Relaxed point defects in LaCa5Cu16Al7 (P4/mmm)

Each is one defect in a periodic cell, named by the atoms that it adds and removes. Nearby atoms may have rearranged, and its site needn't be the most stable one. Unless it was free, the lattice is the bulk crystal's, which may come from another functional.

One interstitial H atom (Al14Ca10Cu32HLa2), relaxed in r2SCAN with the lattice free:
59
Lattice="8.7875 0 0 0 8.7875 0 0 0 12.3191" pbc="T T T"
Cu 4.386 2.195 1.486
Cu 2.181 4.4 1.486
Cu 6.591 4.4 1.486
Cu 4.386 6.605 1.486
Cu 3.091 0.006 2.162
Cu 5.681 0.006 2.162
Cu 8.78 3.105 2.162
Cu 8.78 5.695 2.162
La 8.78 0.006 2.572
Al 2.212 2.226 3.052
Al 6.56 2.226 3.052
Al 2.212 6.574 3.052
Al 6.56 6.574 3.052
Ca 4.386 4.4 3.458
Cu 4.386 1.33 3.984
Cu 1.316 4.4 3.984
Cu 7.456 4.4 3.984
Cu 4.386 7.47 3.984
Cu 2.204 0.006 4.642
Cu 6.568 0.006 4.642
Cu 8.78 2.218 4.642
Cu 8.78 6.582 4.642
Al 4.386 0.006 6.151
Al 8.78 0.006 6.151
Ca 2.479 2.493 6.151
Ca 6.293 2.493 6.151
Al 8.78 4.4 6.151
Ca 2.479 6.307 6.151
Ca 6.293 6.307 6.151
Cu 2.204 0.006 7.66
Cu 6.568 0.006 7.66
Cu 8.78 2.218 7.66
Cu 8.78 6.582 7.66
Cu 4.386 1.33 8.318
Cu 1.316 4.4 8.318
Cu 7.456 4.4 8.318
Cu 4.386 7.47 8.318
Ca 4.386 4.4 8.844
Al 2.212 2.226 9.249
Al 6.56 2.226 9.249
Al 2.212 6.574 9.249
Al 6.56 6.574 9.249
La 8.78 0.006 9.73
Cu 3.091 0.006 10.139
Cu 5.681 0.006 10.139
Cu 8.78 3.105 10.139
Cu 8.78 5.695 10.139
Cu 4.386 2.195 10.815
Cu 2.181 4.4 10.815
Cu 6.591 4.4 10.815
Cu 4.386 6.605 10.815
Al 4.386 0.006 12.31
H 8.78 0.006 12.31
Ca 1.854 1.868 12.31
Ca 6.918 1.868 12.31
Al 4.386 4.4 12.31
Al 8.78 4.4 12.31
Ca 1.854 6.932 12.31
Ca 6.918 6.932 12.31
